Relaxed structures from a DFT study of the Ga vacancy at the Ga core of the 30° Shockley partial in GaAs (F-43m)

They can include metastable forms and reference structures, such as a clean host or a free molecule. Learned potentials proposed many of the starting structures, and made any amorphous part.

The defect in the dipole's cell (As288Ga287, charge +2, net moment 1 μB), relaxed in r2SCAN:
575
Lattice="21.4436 -19.6645 0.9696 20.3312 19.6645 -0.8532 0 0 16.0337" pbc="T T T"
As 12.491 9.408 -0.349
Ga 28.728 10.208 -0.285
As 17.194 6.14 -0.178
Ga 26.452 6.95 -0.178
As 19.484 9.403 -0.169
As 26.425 9.396 -0.203
Ga 14.823 10.224 -0.24
Ga 21.8 10.215 -0.159
As 14.843 12.691 -0.225
Ga 17.178 13.494 -0.157
Ga 24.11 13.483 -0.161
Ga 17.262 3.688 -0.105
Ga 24.216 3.676 -0.055
As 24.153 6.126 -0.132
Ga 19.513 6.95 -0.143
As 21.8 12.669 -0.139
As 24.132 15.936 -0.096
As 17.239 15.953 -0.088
Ga 19.573 16.785 -0.054
As 21.918 2.856 -0.044
As 12.972 -0.456 0.144
As 19.754 -0.406 0.09
As 26.714 -0.419 0.13
Ga 15.219 0.416 0.064
Ga 22.064 0.407 0.093
Ga 28.983 0.463 0.147
As 24.551 -3.681 0.24
Ga 19.878 -2.858 0.193
Ga 12.99 -2.916 0.285
Ga 26.873 -2.875 0.296
As 29.291 -6.948 0.423
Ga 10.731 -6.304 0.461
Ga 31.62 -6.105 0.522
As 10.759 -3.896 0.469
As 31.639 -3.616 0.452
As 8.397 -7.02 0.589
Ga 6.098 -2.902 0.706
Ga 34.006 -2.878 0.795
As 6.134 -0.428 0.843
Ga 3.895 0.445 0.94
As 34.294 -0.419 1.101
As 41.191 -0.414 1.052
Ga 38.9 0.432 1.099
As 4.22 2.886 1.184
Ga 6.583 3.685 1.257
As 6.637 6.143 1.367
Ga 34.551 3.777 1.473
As 34.544 6.21 1.515
Ga 8.982 6.925 1.561
Ga 11.324 10.251 1.631
As 11.429 2.809 1.683
As 32.237 3.039 1.713
As 13.689 6.132 1.728
Ga 29.909 6.986 1.713
As 29.898 9.426 1.706
As 9.578 -0.621 1.756
Ga 32.259 0.647 1.762
Ga 13.745 3.675 1.805
As 27.619 6.147 1.822
Ga 16.015 6.952 1.808
As 15.997 9.411 1.777
As 22.958 9.396 1.843
Ga 18.322 10.221 1.83
Ga 25.265 10.21 1.809
As 25.259 12.659 1.826
As 18.437 2.863 1.925
Ga 20.747 3.678 1.945
Ga 27.661 3.701 1.913
As 20.679 6.13 1.872
Ga 22.988 6.945 1.869
As 18.334 12.678 1.85
Ga 20.655 13.494 1.874
As 20.703 15.95 1.943
Ga 23.021 16.779 1.935
As 25.383 2.856 1.957
Ga 21.05 -15.948 2.144
As 16.29 -0.411 2.122
As 23.258 -0.412 2.11
Ga 11.764 0.395 2.075
Ga 18.59 0.414 2.088
Ga 25.565 0.41 2.133
As 18.732 -16.776 2.169
As 21.11 -13.494 2.233
As 21.055 -3.675 2.206
Ga 16.416 -2.863 2.221
Ga 23.368 -2.864 2.225
As 30.154 -0.393 2.198
Ga 23.433 -12.677 2.251
Ga 16.519 -12.648 2.291
As 16.511 -10.204 2.321
As 23.455 -10.22 2.287
Ga 18.822 -9.391 2.282
Ga 25.78 -9.41 2.339
As 18.798 -6.941 2.273
As 25.775 -6.95 2.322
Ga 14.161 -6.153 2.346
Ga 21.111 -6.128 2.265
As 14.122 -3.7 2.304
As 28.074 -3.67 2.333
Ga 28.101 -6.134 2.402
Ga 9.555 -3.01 2.398
Ga 30.411 -2.857 2.416
As 30.448 -10.261 2.495
Ga 11.877 -9.433 2.459
As 11.864 -6.994 2.487
As 32.784 -6.932 2.564
Ga 7.233 -6.203 2.605
Ga 35.121 -6.138 2.74
As 7.249 -3.759 2.656
Ga 7.485 0.413 2.735
As 35.166 -3.672 2.817
Ga 37.525 -2.883 2.888
As 2.821 -0.421 2.946
Ga 0.538 0.428 2.989
As 37.748 -0.424 3.074
Ga 35.472 0.405 3.228
As 7.796 2.825 3.251
As 35.638 2.888 3.434
Ga 33.382 6.994 3.546
Ga 10.171 3.583 3.609
As 10.164 6.069 3.598
As 31.078 6.198 3.698
Ga 12.492 6.929 3.706
As 12.493 9.405 3.657
Ga 28.732 10.23 3.719
Ga 31.084 3.756 3.798
As 17.189 6.133 3.831
Ga 26.454 6.96 3.828
As 19.485 9.403 3.839
As 26.428 9.408 3.804
Ga 14.822 10.225 3.768
Ga 21.803 10.218 3.849
As 14.842 12.692 3.778
Ga 24.125 13.493 3.847
As 14.931 2.857 3.853
As 28.825 2.877 3.905
Ga 17.255 3.678 3.907
Ga 24.218 3.68 3.95
As 24.155 6.132 3.874
Ga 19.51 6.947 3.867
As 21.811 12.675 3.869
Ga 17.174 13.497 3.854
As 17.224 15.954 3.923
As 24.174 15.951 3.911
As 21.921 2.858 3.961
Ga 19.555 16.779 3.958
As 22.186 -16.778 4.141
As 19.779 -0.412 4.088
Ga 15.065 0.413 4.095
Ga 22.072 0.408 4.087
Ga 17.598 -15.936 4.196
Ga 24.517 -15.95 4.164
Ga 19.964 -12.666 4.248
As 17.584 -3.685 4.222
As 24.553 -3.676 4.247
Ga 19.887 -2.864 4.2
As 12.738 -0.434 4.197
As 26.769 -0.399 4.157
As 17.652 -13.485 4.277
As 24.586 -13.495 4.258
Ga 26.919 -12.686 4.33
As 19.974 -10.212 4.283
Ga 15.354 -9.407 4.339
Ga 22.293 -9.398 4.288
As 15.331 -6.96 4.334
As 22.277 -6.943 4.277
Ga 17.637 -6.136 4.278
Ga 24.599 -6.132 4.311
Ga 12.944 -2.882 4.296
Ga 26.872 -2.853 4.309
Ga 29.089 0.446 4.288
As 13.051 -10.238 4.425
As 26.951 -10.223 4.356
As 29.295 -6.935 4.43
Ga 29.283 -9.411 4.472
Ga 10.671 -6.137 4.478
Ga 31.614 -6.058 4.533
As 10.639 -3.659 4.491
As 31.649 -3.57 4.477
As 8.385 -6.99 4.597
Ga 6.166 -2.905 4.71
Ga 34.001 -2.687 4.777
As 6.404 -0.44 4.805
Ga 4.076 0.418 4.918
As 33.938 -0.207 4.985
As 41.145 -0.421 5.079
Ga 38.864 0.423 5.12
As 4.247 2.874 5.184
Ga 6.598 3.675 5.251
As 6.647 6.138 5.363
Ga 34.465 3.746 5.456
As 34.524 6.195 5.524
Ga 8.987 6.926 5.561
Ga 11.327 10.253 5.632
As 11.389 2.785 5.715
As 32.238 2.801 5.682
As 13.678 6.115 5.74
Ga 29.903 7 5.703
As 29.894 9.437 5.706
Ga 13.726 3.651 5.822
As 27.615 6.15 5.824
Ga 16.008 6.943 5.817
As 15.993 9.404 5.783
Ga 18.32 10.218 5.838
Ga 25.263 10.207 5.817
As 25.254 12.654 5.841
As 18.441 2.862 5.931
Ga 20.749 3.678 5.949
Ga 27.663 3.701 5.897
As 20.68 6.13 5.88
Ga 22.989 6.943 5.875
As 22.956 9.394 5.851
As 18.334 12.677 5.856
Ga 20.656 13.494 5.879
As 20.706 15.95 5.944
Ga 23.026 16.784 5.931
As 25.378 2.857 5.961
As 16.311 -0.417 6.071
As 23.226 -0.417 6.113
Ga 18.603 0.413 6.063
Ga 25.523 0.404 6.104
As 18.73 -16.78 6.175
Ga 21.044 -15.945 6.156
As 21.109 -13.491 6.242
As 21.049 -3.68 6.219
Ga 16.417 -2.868 6.214
Ga 23.362 -2.869 6.23
As 30.479 -0.203 6.238
Ga 16.506 -12.665 6.297
Ga 23.43 -12.669 6.26
As 16.503 -10.214 6.335
As 23.456 -10.213 6.295
Ga 18.817 -9.399 6.293
Ga 25.783 -9.401 6.348
As 18.791 -6.947 6.286
As 25.783 -6.938 6.329
Ga 14.165 -6.156 6.339
Ga 21.106 -6.134 6.275
As 14.123 -3.705 6.282
As 28.096 -3.642 6.331
Ga 11.632 0.384 6.272
Ga 11.877 -9.437 6.428
As 11.867 -6.998 6.427
Ga 28.111 -6.111 6.406
Ga 30.394 -2.676 6.385
As 30.451 -10.26 6.498
As 32.785 -6.931 6.556
Ga 7.227 -6.215 6.628
Ga 9.524 -3.008 6.617
Ga 35.114 -6.114 6.725
As 7.226 -3.775 6.704
As 35.156 -3.639 6.772
Ga 37.51 -2.861 6.894
As 2.85 -0.413 6.894
Ga 7.349 0.433 6.934
Ga 0.557 0.427 6.956
Ga 35.317 0.459 6.952
As 37.631 -0.396 7.071
As 9.518 -0.615 7.247
As 7.76 2.852 7.279
As 35.619 2.89 7.405
Ga 33.371 7.014 7.54
Ga 10.15 3.602 7.63
Ga 31.068 3.746 7.611
As 10.156 6.082 7.608
As 31.07 6.196 7.677
Ga 12.489 6.933 7.713
As 12.492 9.409 7.661
Ga 28.725 10.213 7.73
As 17.195 6.139 7.838
Ga 26.45 6.953 7.831
As 19.485 9.403 7.848
As 26.423 9.398 7.813
Ga 14.821 10.233 7.768
As 14.839 12.704 7.77
As 14.952 2.854 7.86
As 28.813 2.871 7.9
Ga 17.263 3.687 7.912
As 24.151 6.127 7.884
Ga 19.514 6.949 7.874
Ga 21.801 10.214 7.858
As 21.801 12.668 7.879
Ga 17.174 13.504 7.856
Ga 24.111 13.482 7.857
As 24.133 15.935 7.921
As 17.23 15.965 7.919
Ga 28.951 0.397 7.999
As 21.914 2.856 7.971
Ga 24.212 3.676 7.951
Ga 19.566 16.788 7.961
As 22.192 -16.779 8.142
As 19.745 -0.409 8.104
As 26.67 -0.421 8.139
Ga 15.221 0.416 8.08
Ga 22.05 0.406 8.099
Ga 24.524 -15.953 8.164
Ga 17.591 -15.945 8.192
As 17.569 -3.678 8.233
Ga 19.875 -2.861 8.209
As 12.974 -0.456 8.161
As 17.646 -13.493 8.282
As 24.589 -13.498 8.258
Ga 19.959 -12.671 8.254
Ga 26.924 -12.697 8.331
As 19.973 -10.218 8.291
Ga 15.343 -9.401 8.346
Ga 22.29 -9.404 8.297
As 15.317 -6.951 8.345
As 22.274 -6.95 8.285
Ga 17.626 -6.131 8.288
Ga 24.594 -6.141 8.316
As 24.543 -3.687 8.255
Ga 12.991 -2.916 8.302
Ga 26.86 -2.87 8.289
As 13.03 -10.206 8.433
As 26.951 -10.231 8.361
As 29.292 -6.942 8.434
As 31.629 -3.598 8.431
Ga 29.283 -9.419 8.476
Ga 10.731 -6.304 8.478
Ga 31.616 -6.085 8.526
As 10.759 -3.896 8.485
As 8.396 -7.016 8.606
Ga 6.098 -2.902 8.724
Ga 33.986 -2.868 8.793
As 6.135 -0.428 8.861
As 34.255 -0.397 9.042
Ga 3.896 0.444 8.958
As 41.157 -0.409 9.066
Ga 38.85 0.428 9.085
As 4.221 2.885 9.201
Ga 6.584 3.685 9.274
Ga 34.533 3.778 9.429
As 6.637 6.142 9.383
Ga 32.168 0.649 9.523
As 34.535 6.21 9.516
Ga 8.982 6.923 9.576
Ga 11.325 10.243 9.641
As 11.43 2.809 9.7
As 32.215 3.035 9.66
As 13.689 6.132 9.743
Ga 29.906 6.984 9.702
As 29.898 9.425 9.715
As 9.58 -0.622 9.774
Ga 13.746 3.675 9.821
As 27.615 6.151 9.833
Ga 16.015 6.954 9.822
As 15.995 9.414 9.787
Ga 18.32 10.222 9.845
Ga 25.266 10.209 9.826
As 25.26 12.658 9.844
As 18.437 2.862 9.943
Ga 27.653 3.704 9.878
As 20.679 6.13 9.89
Ga 22.989 6.944 9.884
As 22.958 9.396 9.861
As 18.332 12.681 9.862
Ga 20.654 13.495 9.889
As 25.375 2.861 9.969
Ga 20.747 3.678 9.961
As 20.701 15.951 9.956
Ga 23.02 16.779 9.951
As 16.29 -0.411 10.14
As 23.227 -0.417 10.123
As 30.115 -0.412 10.131
Ga 11.766 0.395 10.092
Ga 18.59 0.414 10.107
Ga 25.519 0.413 10.117
As 18.724 -16.78 10.176
Ga 21.045 -15.951 10.159
As 21.107 -13.497 10.248
As 21.05 -3.679 10.223
Ga 16.416 -2.863 10.238
Ga 23.363 -2.869 10.237
Ga 16.513 -12.652 10.298
Ga 23.43 -12.68 10.267
As 16.508 -10.207 10.336
As 23.452 -10.223 10.303
Ga 18.819 -9.394 10.298
As 25.773 -6.954 10.336
As 18.794 -6.944 10.289
Ga 21.107 -6.132 10.28
As 14.122 -3.7 10.321
As 28.069 -3.677 10.334
Ga 25.778 -9.414 10.354
Ga 14.16 -6.153 10.362
Ga 28.099 -6.141 10.412
Ga 9.556 -3.01 10.416
Ga 30.404 -2.862 10.391
As 30.447 -10.264 10.508
Ga 11.877 -9.434 10.473
As 11.864 -6.994 10.504
As 32.786 -6.942 10.563
Ga 7.234 -6.204 10.624
Ga 35.124 -6.155 10.745
As 7.25 -3.76 10.674
As 35.172 -3.686 10.803
Ga 7.487 0.413 10.752
Ga 37.524 -2.883 10.902
As 2.812 -0.42 10.96
Ga 0.525 0.428 10.996
As 37.698 -0.414 11.089
Ga 35.436 0.483 11.087
As 7.796 2.825 11.268
As 35.616 2.92 11.418
Ga 33.391 6.996 11.549
Ga 10.171 3.583 11.625
As 10.163 6.068 11.614
Ga 31.04 3.789 11.697
As 31.076 6.214 11.697
Ga 12.492 6.926 11.722
As 12.492 9.402 11.671
Ga 28.736 10.223 11.736
As 17.188 6.135 11.847
Ga 26.455 6.959 11.842
As 26.43 9.406 11.822
Ga 14.823 10.218 11.782
As 14.843 12.684 11.791
As 14.931 2.858 11.871
As 28.803 2.895 11.905
Ga 17.255 3.679 11.924
As 24.156 6.133 11.893
Ga 19.509 6.947 11.883
As 19.484 9.403 11.855
Ga 21.802 10.218 11.866
As 21.81 12.675 11.885
Ga 17.175 13.492 11.867
Ga 24.125 13.493 11.863
As 17.227 15.953 11.934
As 24.174 15.951 11.926
As 21.921 2.859 11.981
Ga 24.217 3.683 11.963
Ga 19.559 16.78 11.972
As 19.778 -0.412 12.11
As 26.698 -0.422 12.147
Ga 15.066 0.413 12.113
Ga 22.071 0.41 12.111
Ga 28.966 0.462 12.116
As 22.183 -16.779 12.155
Ga 24.515 -15.951 12.18
Ga 17.604 -15.937 12.2
As 17.584 -3.684 12.24
Ga 19.887 -2.863 12.218
As 12.739 -0.433 12.215
As 17.645 -13.485 12.289
As 24.583 -13.497 12.274
Ga 19.961 -12.668 12.261
Ga 26.917 -12.69 12.346
As 19.971 -10.215 12.299
Ga 22.29 -9.402 12.304
As 22.273 -6.947 12.293
Ga 17.637 -6.135 12.295
Ga 24.595 -6.141 12.325
As 24.546 -3.684 12.263
Ga 12.944 -2.882 12.314
Ga 26.868 -2.878 12.307
As 13.052 -10.238 12.44
As 26.948 -10.228 12.372
Ga 15.355 -9.405 12.354
As 15.332 -6.959 12.351
As 29.29 -6.949 12.444
Ga 29.282 -9.423 12.486
Ga 10.672 -6.138 12.496
Ga 31.621 -6.112 12.541
As 10.64 -3.66 12.509
As 31.637 -3.622 12.464
As 8.387 -6.995 12.614
Ga 6.167 -2.905 12.726
Ga 34 -2.891 12.81
As 6.403 -0.44 12.82
Ga 4.074 0.418 12.93
As 34.269 -0.414 13.084
As 41.133 -0.418 13.088
Ga 38.854 0.434 13.124
As 4.246 2.873 13.199
Ga 6.597 3.674 13.267
As 6.646 6.135 13.38
Ga 34.546 3.794 13.469
As 34.54 6.221 13.541
Ga 32.215 0.661 13.645
Ga 8.986 6.922 13.578
As 11.389 2.786 13.732
As 32.23 3.044 13.702
Ga 29.908 6.993 13.724
As 29.899 9.429 13.724
Ga 11.326 10.239 13.652
Ga 13.726 3.652 13.84
As 13.677 6.116 13.758
As 27.619 6.151 13.844
Ga 16.007 6.942 13.834
As 15.992 9.404 13.801
Ga 25.264 10.205 13.835
As 18.442 2.864 13.949
Ga 27.653 3.706 13.915
As 20.68 6.131 13.897
Ga 22.989 6.944 13.894
As 22.957 9.394 13.869
Ga 18.319 10.216 13.854
As 18.334 12.675 13.872
As 25.254 12.653 13.857
Ga 20.656 13.493 13.895
Ga 23.026 16.785 13.946
As 25.377 2.858 13.98
Ga 20.75 3.679 13.969
As 20.707 15.951 13.959
As 16.312 -0.415 14.09
As 23.237 -0.415 14.137
Ga 18.605 0.415 14.085
Ga 25.534 0.41 14.137
As 18.722 -16.775 14.189
Ga 21.043 -15.945 14.169
As 21.054 -3.677 14.237
Ga 16.417 -2.867 14.232
As 30.149 -0.408 14.18
As 21.105 -13.492 14.258
Ga 23.427 -12.672 14.277
Ga 16.521 -12.647 14.314
As 23.452 -10.217 14.312
Ga 18.822 -9.392 14.31
As 25.774 -6.951 14.346
As 18.795 -6.942 14.303
Ga 21.109 -6.13 14.293
As 14.124 -3.705 14.299
Ga 23.367 -2.868 14.25
Ga 11.631 0.385 14.288
As 16.51 -10.203 14.351
Ga 11.88 -9.439 14.445
Ga 25.779 -9.411 14.365
As 11.868 -7 14.444
Ga 14.165 -6.155 14.356
Ga 28.102 -6.145 14.425
As 28.069 -3.678 14.351
Ga 30.404 -2.876 14.419
As 30.449 -10.266 14.516
As 32.788 -6.947 14.58
Ga 7.228 -6.218 14.645
Ga 9.524 -3.008 14.633
As 7.226 -3.777 14.72
Ga 35.127 -6.161 14.759
As 35.175 -3.693 14.823
Ga 37.528 -2.887 14.918
As 2.85 -0.413 14.905
Ga 7.348 0.433 14.95
Ga 0.559 0.429 14.966
As 37.703 -0.418 15.114
Ga 35.443 0.479 15.155
As 9.516 -0.615 15.262
As 7.759 2.852 15.296
As 35.624 2.917 15.445
Ga 10.149 3.602 15.647
As 10.155 6.081 15.626
Ga 33.387 7.019 15.574
As 31.078 6.218 15.716
Ga 12.488 6.932 15.733
Ga 31.052 3.79 15.754
As 14.951 2.855 15.877
As 28.813 2.894 15.93
As 22.191 -16.778 16.157
Ga 24.524 -15.953 16.178
Ga 17.61 -15.937 16.219
As 17.572 -3.676 16.25
As 17.648 -13.485 16.303
As 24.587 -13.498 16.274
Ga 19.963 -12.668 16.274
Ga 26.923 -12.698 16.348
As 19.975 -10.215 16.309
Ga 22.293 -9.401 16.315
As 22.278 -6.946 16.303
Ga 17.628 -6.128 16.305
Ga 24.598 -6.138 16.336
As 26.95 -10.233 16.379
Ga 15.347 -9.396 16.366
As 15.32 -6.948 16.362
As 13.035 -10.204 16.453
Ga 29.282 -9.424 16.496
